Relaxed crystal structures

CsBaGaTe3 (Cmcm), relaxed in r2SCAN+rVV10:
{"group": "Cmcm", "cell": {"a": 4.624, "b": 16.473, "c": 13.314}, "sites": [["Cs", "4c", 0, 0.7316, 0.25], ["Ba", "4a", 0, 0, 0], ["Ga", "4c", 0, 0.4425, 0.25], ["Te", "8f", 0, 0.3599, 0.085], ["Te", "4c", 0, 0.0445, 0.25]]}

BaGa2SiTe6 (I222), relaxed in r2SCAN+rVV10:
{"group": "I222", "cell": {"a": 25.595, "b": 8.3, "c": 6.605}, "sites": [["Ba", "4e", 0.3335, 0, 0], ["Ga", "4e", 0.1626, 0, 0], ["Ga", "4f", 0.166, 0, 0.5], ["Si", "2b", 0.5, 0, 0], ["Si", "2d", 0, 0.5, 0], ["Te", "8k", 0.0504, 0.6748, 0.2498], ["Te", "8k", 0.2219, 0.8275, 0.2441], ["Te", "8k", 0.1059, 0.168, 0.2544]]}

BaGa2SiTe6 (I222), relaxed in r2SCAN+rVV10:
{"group": "I222", "cell": {"a": 25.013, "b": 8.455, "c": 6.634}, "sites": [["Ba", "4e", 0.34, 0, 0], ["Si", "4e", 0.1633, 0, 0], ["Ga", "4f", 0.1635, 0, 0.5], ["Ga", "2b", 0.5, 0, 0], ["Ga", "2d", 0, 0.5, 0], ["Te", "8k", 0.0546, 0.6799, 0.2499], ["Te", "8k", 0.2222, 0.8368, 0.2364], ["Te", "8k", 0.1063, 0.1591, 0.2403]]}

BaGa2SiTe6 (C2), no spin, relaxed in r2SCAN+rVV10:
{"group": "I2", "cell": {"a": 6.639, "b": 25.22, "c": 8.377, "beta": 89.83}, "sites": [["Ba", "2a", 0, 0.336, 0], ["Ba", "2a", 0, 0.6611, 0], ["Si", "2b", 0.5, 0.4992, 0], ["Ga", "2a", 0, 0.4998, 0], ["Ga", "2a", 0, 0.1635, 0], ["Ga", "2b", 0.5, 0.1667, 0], ["Si", "2a", 0, 0.8364, 0], ["Ga", "2b", 0.5, 0.8342, 0], ["Te", "4c", 0.2377, 0.0506, 0.6787], ["Te", "4c", 0.24, 0.9462, 0.3254], ["Te", "4c", 0.2442, 0.2241, 0.8273], ["Te", "4c", 0.2543, 0.1071, 0.1657], ["Te", "4c", 0.2355, 0.7784, 0.1663], ["Te", "4c", 0.2428, 0.8935, 0.8433]]}

BaGa2SiTe6 (I422), relaxed in r2SCAN+rVV10:
{"group": "I422", "cell": {"a": 8.396, "c": 19.898}, "sites": [["Ba", "4e", 0, 0, 0.161], ["Si", "4c", 0, 0.5, 0], ["Ga", "8f", 0, 0.5, 0.1666], ["Te", "8j", 0.1728, 0.6728, 0.25], ["Te", "16k", 0.1755, 0.3426, 0.0799]]}

BaGa2SiTe6 (C2/c), no spin, relaxed in r2SCAN+rVV10:
{"group": "C2/c", "cell": {"a": 10.49, "b": 25.566, "c": 6.612, "beta": 127.71}, "sites": [["Ba", "4e", 0, 0.1674, 0.25], ["Ga", "4e", 0, 0.3367, 0.25], ["Ga", "4e", 0, 0.6654, 0.25], ["Si", "4e", 0, 0.9985, 0.25], ["Te", "8f", 0.1673, 0.3941, 0.667], ["Te", "8f", 0.1733, 0.2782, 0.1689], ["Te", "8f", 0.1746, 0.0504, 0.6657]]}

BaGa2SiTe6 (C2/c), relaxed in r2SCAN+rVV10:
{"group": "C2/c", "cell": {"a": 10.732, "b": 24.937, "c": 6.628, "beta": 128.01}, "sites": [["Ba", "4e", 0, 0.1608, 0.25], ["Ga", "4e", 0, 0.338, 0.25], ["Si", "4e", 0, 0.666, 0.25], ["Ga", "4e", 0, 0.9967, 0.25], ["Te", "8f", 0.1602, 0.3927, 0.6759], ["Te", "8f", 0.1635, 0.2768, 0.1556], ["Te", "8f", 0.1816, 0.0541, 0.6725]]}
